Relaxed structures: amorphous Al0.6Zn0.4O1.3 on GaN

The learned potential PET-MAD made the insulator by melting and quenching. DFT then relaxed each cell, the stacks only partly.

A periodic stack with two interfaces, and hydrogen caps where the channel is cut (Al36Ga120H18N120O87Zn24), relaxed in r2SCAN:
405
Lattice="9.5674 5.5237 0 -9.5674 5.5237 0 0 0 47.9057" pbc="T T T"
Ga -9.525 5.541 0.041
Ga -3.192 5.527 0.025
Ga 6.448 5.483 -0.002
Ga -1.531 2.733 0.053
Ga 0.021 5.524 0.061
Ga -4.702 8.238 0.061
Ga -1.519 8.305 0.068
N -4.77 4.571 0.579
N 1.633 4.595 0.587
N 6.402 7.341 0.562
N 1.643 10.087 0.566
N 0.073 1.851 0.679
N -1.592 4.601 0.653
N 4.868 4.553 0.676
N -6.306 7.338 0.651
N -3.101 7.345 0.661
N 3.251 7.294 0.651
N 0.05 7.355 0.682
N -1.543 10.128 0.698
Ga 0.012 1.846 2.604
Ga -7.961 4.597 2.556
Ga -4.788 4.595 2.553
Ga -1.597 4.606 2.601
Ga 1.604 4.602 2.569
Ga 4.795 4.599 2.604
Ga 7.976 4.607 2.617
Ga -6.371 7.358 2.587
Ga -3.177 7.363 2.609
Ga 0.01 7.368 2.611
Ga 3.2 7.357 2.58
Ga 6.373 7.364 2.554
N 0 0 3.237
N -4.784 2.762 3.237
N -1.595 2.762 3.237
N 1.595 2.762 3.237
N 4.784 2.762 3.237
N -6.378 5.524 3.237
N -3.189 5.524 3.237
N 0 5.524 3.237
N 3.189 5.524 3.237
N 6.378 5.524 3.237
N -1.595 8.286 3.237
N 1.595 8.286 3.237
Ga 0 0 5.194
Ga -4.784 2.762 5.194
Ga -1.595 2.762 5.194
Ga 1.595 2.762 5.194
Ga 4.784 2.762 5.194
Ga -6.378 5.524 5.194
Ga -3.189 5.524 5.194
Ga 0 5.524 5.194
Ga 3.189 5.524 5.194
Ga 6.378 5.524 5.194
Ga -1.595 8.286 5.194
Ga 1.595 8.286 5.194
N -3.189 1.841 5.835
N 0 1.841 5.835
N 3.189 1.841 5.835
N -7.973 4.603 5.835
N -4.784 4.603 5.835
N -1.595 4.603 5.835
N 1.595 4.603 5.835
N 4.784 4.603 5.835
N 7.973 4.603 5.835
N -3.189 7.365 5.835
N 0 7.365 5.835
N 3.189 7.365 5.835
Ga -3.189 1.841 7.791
Ga 0 1.841 7.791
Ga 3.189 1.841 7.791
Ga -7.973 4.603 7.791
Ga -4.784 4.603 7.791
Ga -1.595 4.603 7.791
Ga 1.595 4.603 7.791
Ga 4.784 4.603 7.791
Ga 7.973 4.603 7.791
Ga -3.189 7.365 7.791
Ga 0 7.365 7.791
Ga 3.189 7.365 7.791
N 0 0 8.432
N -4.784 2.762 8.432
N -1.595 2.762 8.432
N 1.595 2.762 8.432
N 4.784 2.762 8.432
N -6.378 5.524 8.432
N -3.189 5.524 8.432
N 0 5.524 8.432
N 3.189 5.524 8.432
N 6.378 5.524 8.432
N -1.595 8.286 8.432
N 1.595 8.286 8.432
Ga 0 0 10.389
Ga -4.784 2.762 10.389
Ga -1.595 2.762 10.389
Ga 1.595 2.762 10.389
Ga 4.784 2.762 10.389
Ga -6.378 5.524 10.389
Ga -3.189 5.524 10.389
Ga 0 5.524 10.389
Ga 3.189 5.524 10.389
Ga 6.378 5.524 10.389
Ga -1.595 8.286 10.389
Ga 1.595 8.286 10.389
N -3.189 1.841 11.029
N 0 1.841 11.029
N 3.189 1.841 11.029
N -7.973 4.603 11.029
N -4.784 4.603 11.029
N -1.595 4.603 11.029
N 1.595 4.603 11.029
N 4.784 4.603 11.029
N 7.973 4.603 11.029
N -3.189 7.365 11.029
N 0 7.365 11.029
N 3.189 7.365 11.029
H -3.189 1.841 12.049
H 0 1.841 12.049
H 3.189 1.841 12.049
H -7.973 4.603 12.049
H -1.595 4.603 12.049
H 4.784 4.603 12.049
H -3.189 7.365 12.049
H 0 7.365 12.049
H 3.189 7.365 12.049
H -3.189 1.841 16.009
H 0 1.841 16.009
H 3.189 1.841 16.009
H -7.973 4.603 16.009
H -1.595 4.603 16.009
H 4.784 4.603 16.009
H -3.189 7.365 16.009
H 0 7.365 16.009
H 3.189 7.365 16.009
N -3.189 1.841 17.029
N 0 1.841 17.029
N 3.189 1.841 17.029
N -7.973 4.603 17.029
N -4.784 4.603 17.029
N -1.595 4.603 17.029
N 1.595 4.603 17.029
N 4.784 4.603 17.029
N 7.973 4.603 17.029
N -3.189 7.365 17.029
N 0 7.365 17.029
N 3.189 7.365 17.029
Ga 0 0 17.669
Ga -4.784 2.762 17.669
Ga -1.595 2.762 17.669
Ga 1.595 2.762 17.669
Ga 4.784 2.762 17.669
Ga -6.378 5.524 17.669
Ga -3.189 5.524 17.669
Ga 0 5.524 17.669
Ga 3.189 5.524 17.669
Ga 6.378 5.524 17.669
Ga -1.595 8.286 17.669
Ga 1.595 8.286 17.669
N 0 0 19.626
N -4.784 2.762 19.626
N -1.595 2.762 19.626
N 1.595 2.762 19.626
N 4.784 2.762 19.626
N -6.378 5.524 19.626
N -3.189 5.524 19.626
N 0 5.524 19.626
N 3.189 5.524 19.626
N 6.378 5.524 19.626
N -1.595 8.286 19.626
N 1.595 8.286 19.626
Ga -3.189 1.841 20.266
Ga 0 1.841 20.266
Ga 3.189 1.841 20.266
Ga -7.973 4.603 20.266
Ga -4.784 4.603 20.266
Ga -1.595 4.603 20.266
Ga 1.595 4.603 20.266
Ga 4.784 4.603 20.266
Ga 7.973 4.603 20.266
Ga -3.189 7.365 20.266
Ga 0 7.365 20.266
Ga 3.189 7.365 20.266
N -3.189 1.841 22.223
N 0 1.841 22.223
N 3.189 1.841 22.223
N -7.973 4.603 22.223
N -4.784 4.603 22.223
N -1.595 4.603 22.223
N 1.595 4.603 22.223
N 4.784 4.603 22.223
N 7.973 4.603 22.223
N -3.189 7.365 22.223
N 0 7.365 22.223
N 3.189 7.365 22.223
Ga 0 0 22.863
Ga -4.784 2.762 22.863
Ga -1.595 2.762 22.863
Ga 1.595 2.762 22.863
Ga 4.784 2.762 22.863
Ga -6.378 5.524 22.863
Ga -3.189 5.524 22.863
Ga 0 5.524 22.863
Ga 3.189 5.524 22.863
Ga 6.378 5.524 22.863
Ga -1.595 8.286 22.863
Ga 1.595 8.286 22.863
N 0 0 24.82
N -4.784 2.762 24.82
N -1.595 2.762 24.82
N 1.595 2.762 24.82
N 4.784 2.762 24.82
N -6.378 5.524 24.82
N -3.189 5.524 24.82
N 0 5.524 24.82
N 3.189 5.524 24.82
N 6.378 5.524 24.82
N -1.595 8.286 24.82
N 1.595 8.286 24.82
Ga -4.778 4.584 25.415
Ga -3.194 7.38 25.432
Ga -0.002 1.839 25.475
Ga 3.19 1.872 25.456
Ga -1.591 4.612 25.471
Ga 1.594 4.601 25.486
Ga 4.788 4.622 25.47
Ga 7.956 4.607 25.49
Ga 0.007 7.377 25.477
Ga 3.174 7.37 25.536
Ga 6.367 7.358 25.479
Ga 1.565 10.122 25.468
N -3.247 7.423 27.342
N -0.048 1.847 27.406
N -4.836 4.576 27.355
N 1.554 4.578 27.424
N 7.903 4.599 27.444
N -1.637 4.674 27.434
N 4.759 4.669 27.389
N 0.002 7.428 27.414
N 6.322 7.372 27.407
N 3.183 1.889 27.469
N -8.038 4.683 27.457
N 3.103 7.392 27.535
Ga -6.391 5.55 27.766
Ga -3.283 5.59 27.938
Ga -1.64 2.799 27.998
Ga 0 5.576 28.039
Ga -1.632 8.27 28.005
Ga 1.523 2.746 28.131
Ga 4.775 2.867 28.055
Ga 3.14 5.505 28.101
Ga 6.33 5.555 28.144
Ga 9.448 5.569 28.129
Ga 4.746 8.277 28.13
Ga 1.527 8.38 28.234
O -3.776 5.82 29.692
O -1.813 2.76 29.786
O 0.324 5.804 29.832
O -1.736 7.805 29.82
O 1.417 2.631 29.935
O -4.804 3.014 29.928
O 5.18 3.139 29.867
O 3.28 5.076 29.866
O 8.94 5.551 29.922
O 6.211 5.697 30.037
O 1.31 8.925 30.008
Al -3.352 7.357 30.449
Zn -3.019 4.153 30.604
Al -1.916 1.239 30.792
Zn 1.53 4.531 30.798
Al 4.766 4.742 30.807
Al -0.666 6.79 30.897
Al 0.012 9.822 31.109
Al 1.419 1.758 31.494
Zn -6.231 4.947 31.541
Al 4.797 7.78 31.529
O -1.83 5.686 31.557
O -6.301 6.813 31.647
Zn 1.783 7.752 31.733
O -3.046 2.295 31.926
O -0.178 8.158 31.932
O -0.539 1.797 31.996
O -8.491 5.472 32.045
O 4.462 6.151 32.042
O -4.218 4.812 32.248
O 1.769 5.941 32.223
O -3.426 7.585 32.215
O 3.386 8.679 32.242
O 4.192 3.83 32.438
O 8.113 4.862 32.351
O 1.42 3.282 32.465
Zn -1.568 3.175 32.927
Al -2.974 5.857 32.949
Al -5.304 7.616 32.934
Al 3.206 5.277 32.954
Al -0.428 0.491 33.23
Zn -2.268 8.948 33.24
Zn -5.105 4.122 33.762
O -1.918 4.765 33.947
O 2.906 2.008 34.232
Al 1.667 3.308 34.161
O -4.237 6.571 34.211
O -1.698 1.451 34.442
O 2.536 4.812 34.603
O 0.606 0.546 34.717
O 4.914 8.131 34.871
O -6.504 4.54 35.074
Al -7.234 6.117 35.137
O -2.665 8.754 35.094
O 0.223 3.244 35.193
Al -3.112 2.005 35.386
Al -1.222 4.649 35.567
Al -3.557 7.326 35.657
Al -0.39 1.656 35.752
Al 3.514 8.528 35.934
Al 1.797 5.647 36.032
O 2.445 7.223 36.12
O 0.042 5.68 36.211
O -2.274 3.337 36.267
O -2.574 6.034 36.4
Zn 6.077 4.37 36.513
O 6.191 6.246 36.555
O 2.318 1.412 36.719
O -4.697 8.312 36.702
O -0.724 1.122 37.346
Zn -3.557 4.472 37.264
Al 3.244 2.801 37.43
O -5.351 3.659 37.429
O 2.452 4.473 37.512
Zn -1.145 6.657 37.795
Al 7.258 6.503 38.012
Zn -7.124 5.831 38.289
O 6.605 5.029 38.813
O 0.518 6.413 38.812
O 3.423 6.823 38.842
O -2.395 7.844 38.802
O 1.972 9.649 38.847
Al 2.138 5.642 38.879
Al 3.412 8.582 38.911
O -6.099 7.414 38.979
O -3.099 2.163 39.056
O -3.311 5.144 39.062
Zn -4.13 7.031 39.248
Zn 5.163 6.234 39.652
Al -2.212 9.289 39.848
Al -3.491 3.606 39.951
O -5.223 3.538 40.327
O -0.633 9.823 40.325
Al 1.068 9.733 40.389
Al 0.535 6.641 40.566
O 1.88 5.371 40.666
Zn -2.812 5.893 41.1
Zn -6.588 7.188 41.112
O 1.382 8.109 41.05
O -7.568 5.495 41.254
O -1.028 6.57 41.301
O -4.53 6.753 41.272
O -2.584 3.957 41.37
O 4.671 5.842 41.384
O -3.034 9.01 41.413
O 3.497 3.341 41.883
Al 3.183 5.097 41.938
Zn -5.784 4.451 42.015
Al -4.415 8.238 42.514
Zn -1.549 8.706 42.638
Zn 6.007 5.819 42.765
Zn 1.83 7.743 42.938
Al -2.883 3.418 43.027
Zn -8.62 5.174 43.215
Zn -1.209 6.085 43.151
O -2.663 1.758 43.367
O -4.388 4.285 43.385
O 2.75 6.107 43.36
O 2.456 9.468 43.493
O -2.858 7.316 43.592
O 5.329 4.205 43.692
O 0.034 7.417 43.747
O -0.875 10.123 43.705
O 1.27 1.377 43.886
O -1.605 4.401 43.851
O -5.402 7.194 43.956
Zn -5.642 4.128 44.857
Al -3.937 6.872 44.929
Al -6.886 7.052 44.926
Zn 3.254 6.821 45.117
Zn -0.013 1.98 45.177
Al 5.094 4.327 45.394
Al -1.363 10.174 45.374
Al -1.653 4.65 45.544
Al 0.066 7.376 45.469
O -3.137 5.594 46.001
O -6.247 5.695 45.966
O 4.448 8.166 45.973
O 1.822 2.594 46.073
O 6.584 5.082 46.05
O 3.746 5.213 46.107
O -0.38 5.76 46.119
O 1.65 7.693 46.112
O -4.36 8.207 46.122
O -1.124 8.533 46.131
O -0.264 0.226 46.158
O -1.324 3.051 46.157
Ga -6.347 5.525 47.809
Ga 4.779 8.24 47.767
Ga 1.678 2.739 47.87
Ga 3.286 5.456 47.891
Ga 1.679 8.208 47.896

A periodic stack with two interfaces, and hydrogen caps where the channel is cut (Al36Ga120H18N120O87Zn24), relaxed in r2SCAN:
405
Lattice="9.5674 5.5237 0 -9.5674 5.5237 0 0 0 48.3308" pbc="T T T"
Ga -1.638 2.724 0.033
Ga -9.517 5.535 0.021
Ga -6.307 5.541 0.03
Ga -4.816 8.258 0.046
Ga 1.556 8.297 0.045
Ga -2.995 5.52 0.067
Ga 6.37 5.524 0.109
N -0.008 1.836 0.643
N 3.139 1.839 0.644
N -4.691 4.609 0.555
N 1.572 4.651 0.566
N -0.044 7.373 0.57
N 3.173 7.376 0.593
N -1.557 10.145 0.636
N -1.511 4.499 0.747
N -7.909 4.604 0.652
N 4.767 4.575 0.669
N -3.212 7.362 0.683
N 6.344 7.356 0.707
Ga 1.581 4.614 2.535
Ga -3.189 1.849 2.618
Ga -0.003 1.847 2.587
Ga 3.178 1.845 2.595
Ga -7.965 4.604 2.603
Ga -4.762 4.601 2.562
Ga -1.572 4.587 2.628
Ga 4.776 4.599 2.607
Ga -3.192 7.366 2.608
Ga -0.011 7.351 2.551
Ga 3.19 7.364 2.575
Ga -1.585 10.126 2.591
N 0 0 3.237
N -4.784 2.762 3.237
N -1.595 2.762 3.237
N 1.595 2.762 3.237
N 4.784 2.762 3.237
N -6.378 5.524 3.237
N -3.189 5.524 3.237
N 0 5.524 3.237
N 3.189 5.524 3.237
N 6.378 5.524 3.237
N -1.595 8.286 3.237
N 1.595 8.286 3.237
Ga 0 0 5.194
Ga -4.784 2.762 5.194
Ga -1.595 2.762 5.194
Ga 1.595 2.762 5.194
Ga 4.784 2.762 5.194
Ga -6.378 5.524 5.194
Ga -3.189 5.524 5.194
Ga 0 5.524 5.194
Ga 3.189 5.524 5.194
Ga 6.378 5.524 5.194
Ga -1.595 8.286 5.194
Ga 1.595 8.286 5.194
N -3.189 1.841 5.835
N 0 1.841 5.835
N 3.189 1.841 5.835
N -7.973 4.603 5.835
N -4.784 4.603 5.835
N -1.595 4.603 5.835
N 1.595 4.603 5.835
N 4.784 4.603 5.835
N 7.973 4.603 5.835
N -3.189 7.365 5.835
N 0 7.365 5.835
N 3.189 7.365 5.835
Ga -3.189 1.841 7.791
Ga 0 1.841 7.791
Ga 3.189 1.841 7.791
Ga -7.973 4.603 7.791
Ga -4.784 4.603 7.791
Ga -1.595 4.603 7.791
Ga 1.595 4.603 7.791
Ga 4.784 4.603 7.791
Ga 7.973 4.603 7.791
Ga -3.189 7.365 7.791
Ga 0 7.365 7.791
Ga 3.189 7.365 7.791
N 0 0 8.432
N -4.784 2.762 8.432
N -1.595 2.762 8.432
N 1.595 2.762 8.432
N 4.784 2.762 8.432
N -6.378 5.524 8.432
N -3.189 5.524 8.432
N 0 5.524 8.432
N 3.189 5.524 8.432
N 6.378 5.524 8.432
N -1.595 8.286 8.432
N 1.595 8.286 8.432
Ga 0 0 10.389
Ga -4.784 2.762 10.389
Ga -1.595 2.762 10.389
Ga 1.595 2.762 10.389
Ga 4.784 2.762 10.389
Ga -6.378 5.524 10.389
Ga -3.189 5.524 10.389
Ga 0 5.524 10.389
Ga 3.189 5.524 10.389
Ga 6.378 5.524 10.389
Ga -1.595 8.286 10.389
Ga 1.595 8.286 10.389
N -3.189 1.841 11.029
N 0 1.841 11.029
N 3.189 1.841 11.029
N -7.973 4.603 11.029
N -4.784 4.603 11.029
N -1.595 4.603 11.029
N 1.595 4.603 11.029
N 4.784 4.603 11.029
N 7.973 4.603 11.029
N -3.189 7.365 11.029
N 0 7.365 11.029
N 3.189 7.365 11.029
H -3.189 1.841 12.049
H 0 1.841 12.049
H 3.189 1.841 12.049
H -7.973 4.603 12.049
H -1.595 4.603 12.049
H 4.784 4.603 12.049
H -3.189 7.365 12.049
H 0 7.365 12.049
H 3.189 7.365 12.049
H -3.189 1.841 16.009
H 0 1.841 16.009
H 3.189 1.841 16.009
H -7.973 4.603 16.009
H -1.595 4.603 16.009
H 4.784 4.603 16.009
H -3.189 7.365 16.009
H 0 7.365 16.009
H 3.189 7.365 16.009
N -3.189 1.841 17.029
N 0 1.841 17.029
N 3.189 1.841 17.029
N -7.973 4.603 17.029
N -4.784 4.603 17.029
N -1.595 4.603 17.029
N 1.595 4.603 17.029
N 4.784 4.603 17.029
N 7.973 4.603 17.029
N -3.189 7.365 17.029
N 0 7.365 17.029
N 3.189 7.365 17.029
Ga 0 0 17.669
Ga -4.784 2.762 17.669
Ga -1.595 2.762 17.669
Ga 1.595 2.762 17.669
Ga 4.784 2.762 17.669
Ga -6.378 5.524 17.669
Ga -3.189 5.524 17.669
Ga 0 5.524 17.669
Ga 3.189 5.524 17.669
Ga 6.378 5.524 17.669
Ga -1.595 8.286 17.669
Ga 1.595 8.286 17.669
N 0 0 19.626
N -4.784 2.762 19.626
N -1.595 2.762 19.626
N 1.595 2.762 19.626
N 4.784 2.762 19.626
N -6.378 5.524 19.626
N -3.189 5.524 19.626
N 0 5.524 19.626
N 3.189 5.524 19.626
N 6.378 5.524 19.626
N -1.595 8.286 19.626
N 1.595 8.286 19.626
Ga -3.189 1.841 20.266
Ga 0 1.841 20.266
Ga 3.189 1.841 20.266
Ga -7.973 4.603 20.266
Ga -4.784 4.603 20.266
Ga -1.595 4.603 20.266
Ga 1.595 4.603 20.266
Ga 4.784 4.603 20.266
Ga 7.973 4.603 20.266
Ga -3.189 7.365 20.266
Ga 0 7.365 20.266
Ga 3.189 7.365 20.266
N -3.189 1.841 22.223
N 0 1.841 22.223
N 3.189 1.841 22.223
N -7.973 4.603 22.223
N -4.784 4.603 22.223
N -1.595 4.603 22.223
N 1.595 4.603 22.223
N 4.784 4.603 22.223
N 7.973 4.603 22.223
N -3.189 7.365 22.223
N 0 7.365 22.223
N 3.189 7.365 22.223
Ga 0 0 22.863
Ga -4.784 2.762 22.863
Ga -1.595 2.762 22.863
Ga 1.595 2.762 22.863
Ga 4.784 2.762 22.863
Ga -6.378 5.524 22.863
Ga -3.189 5.524 22.863
Ga 0 5.524 22.863
Ga 3.189 5.524 22.863
Ga 6.378 5.524 22.863
Ga -1.595 8.286 22.863
Ga 1.595 8.286 22.863
N 0 0 24.82
N -4.784 2.762 24.82
N -1.595 2.762 24.82
N 1.595 2.762 24.82
N 4.784 2.762 24.82
N -6.378 5.524 24.82
N -3.189 5.524 24.82
N 0 5.524 24.82
N 3.189 5.524 24.82
N 6.378 5.524 24.82
N -1.595 8.286 24.82
N 1.595 8.286 24.82
Ga -7.978 4.607 25.447
Ga -3.196 7.362 25.445
Ga 3.185 7.365 25.43
Ga -3.19 1.841 25.503
Ga 3.193 1.848 25.455
Ga 0.006 1.851 25.528
Ga -4.783 4.599 25.46
Ga -1.595 4.598 25.476
Ga 1.596 4.594 25.466
Ga 4.799 4.607 25.495
Ga 7.974 4.618 25.471
Ga -0.005 7.357 25.45
N 3.143 7.365 27.34
N -7.989 4.62 27.38
N -4.781 4.587 27.408
N -1.605 4.601 27.43
N 1.604 4.582 27.407
N 7.984 4.655 27.428
N -0.047 7.349 27.396
N -6.342 7.381 27.377
N -3.203 7.365 27.38
N -3.21 1.861 27.485
N 4.837 4.632 27.482
N 0.021 1.882 27.554
Ga -6.382 5.536 27.995
Ga -3.201 5.531 28.012
Ga 0.01 5.498 28.042
Ga 3.189 5.534 27.997
Ga -1.628 8.309 27.954
Ga 1.547 8.303 27.967
Ga 4.702 8.267 28.039
Ga 1.7 2.773 28.142
Ga 4.795 2.769 28.074
Ga -9.535 5.533 28.102
Ga -1.623 2.799 28.174
Ga 6.419 5.572 28.176
O -6.409 5.573 29.797
O 3.054 5.677 29.808
O 1.435 8.131 29.784
O -1.879 8.513 29.794
O 0.02 5.325 29.892
O -3.294 5.638 29.895
O -4.559 8.222 29.906
O 4.24 8.273 29.85
O 2.182 2.764 29.971
O -1.905 2.965 30.011
O 0.044 10.89 29.996
O 6.924 5.757 30.069
Zn -4.95 4.565 30.501
Al 2.856 7.297 30.458
Al -1.431 10.045 30.581
Al -3.138 7.302 30.72
Zn 1.653 4.551 30.759
Zn -7.95 6.29 30.753
Zn 0.127 7.133 30.833
Zn -1.633 4.787 30.944
Al -2.466 1.737 31.13
Al 3.756 2.621 31.216
O -1.607 6.794 31.592
O 1.886 6.804 31.893
O 5.598 7.339 32.013
O -4.327 7.209 32.096
O 3.634 4.192 32.225
O -6.815 6.915 32.194
O -1.598 9.673 32.289
O 1.006 3.621 32.403
O -5.188 4.437 32.427
O -1.199 1.483 32.483
O -1.738 4.131 32.76
Zn 4.854 5.61 32.844
Al -5.436 6.111 32.955
Al -4.731 2.917 33.19
Al -0.449 3.055 33.184
Zn -1.481 7.757 33.237
Al 8.038 5.49 33.443
Al 2.348 3.96 33.503
Al 1.916 6.93 33.662
O 3.7 7.175 33.783
O 0.423 7.867 33.972
O 6.416 5.633 34.143
Zn -2.692 4.921 34.263
O -0.059 10.74 34.356
O 1.616 5.35 34.467
O -3.757 3.353 34.589
O -2.372 6.733 34.6
O 3.191 3.152 34.731
O -5.452 5.978 34.719
O 0.165 3.054 34.926
Al 0.558 9.236 35.087
Zn 5.794 7.028 35.243
O 2.252 9.239 35.392
Zn 0.431 1.198 35.527
Al -5.874 7.427 35.705
Al -6.285 4.921 35.933
Al 0.857 4.499 35.982
Zn -1.132 7.101 35.967
O -7.285 6.421 36.414
O -0.427 8.75 36.462
O -0.64 5.335 36.621
O 4.758 7.343 36.782
O -0.724 0.589 36.925
O 2.281 4.647 37.09
O -4.932 7.568 37.143
Zn 3.549 6.003 37.215
O -5.193 4.716 37.308
O -2.643 3.572 37.672
Zn -1.504 2.049 37.763
Al -4.368 3.19 37.776
Zn -0.722 9.998 37.93
Al -1.767 5.066 38.028
O 0.32 3.008 38.131
Zn 3.781 3.56 38.108
Zn 1.478 1.441 38.158
Al -4.921 6.217 38.457
O -3.058 6.236 38.565
O 4.571 5.182 38.726
O 3.283 1.96 39.203
O 7.274 6.351 39.26
O -0.715 5.287 39.444
O -8.993 5.799 39.443
O 4.996 8.002 39.423
O -0.99 8.927 39.501
Al 0.287 3.853 39.684
Al 5.549 6.256 39.69
Zn -1.814 7.186 39.75
O -5.626 5.048 39.822
Al -0.858 0.961 40.244
Zn -7.483 5.021 40.485
O -0.773 2.703 40.628
Al -4.713 3.808 40.665
O 1.645 3.733 40.809
Al 2.901 2.468 40.852
O -3.19 4.493 41.031
Al -0.536 9.27 41.184
O 5.546 5.856 41.442
O 1.181 9.091 41.514
Al -1.856 3.695 41.68
O 8.602 5.476 41.742
O -7.268 6.565 41.698
O 4.161 3.142 41.83
O -1.843 8.129 41.786
Zn 6.003 3.966 42.113
O 4.256 8.429 42.095
O -0.762 4.779 42.538
O -2.414 2.276 42.6
Al 5.447 7.191 42.625
Zn 0.943 3.91 42.717
Zn -1.296 6.579 42.818
Zn 2.445 8.687 42.95
Al -1.136 1.119 43.133
Al -7.591 6.44 43.394
O 0.455 1.879 43.542
Al 3.832 3.321 43.563
O 5.414 3.892 43.963
O 2.348 4.242 44.025
O -7.671 4.824 44.101
O -6.224 7.24 44.197
O 5.229 6.824 44.31
O 2.402 7.332 44.423
O -0.667 7.171 44.535
O 7.872 6.241 44.675
O -3.569 6.405 44.909
Al 3.855 6.909 45.413
Al 0.886 7.268 45.371
Al -5.163 6.7 45.533
Al -2.078 6.879 45.642
Zn -0.149 1.818 45.707
Zn 6.052 3.89 45.737
Al 6.559 6.974 45.667
Al 1.943 4.505 45.757
Al -7.771 4.736 45.862
O 0.794 5.765 46.302
O -6.225 5.494 46.438
O 3.33 5.474 46.383
O -1.816 2.512 46.532
O 1.356 3.013 46.464
O 4.843 7.937 46.465
O -4.952 8.14 46.545
O -1.994 8.43 46.489
O 1.405 8.604 46.474
O 6.195 5.559 46.64
O -9.042 5.707 46.559
O -1.796 5.776 46.958
Ga -0.12 5.549 48.094
Ga 1.551 2.787 48.321
Ga 3.216 5.523 48.321
Ga -1.658 8.316 48.303
Ga 4.805 8.262 48.281
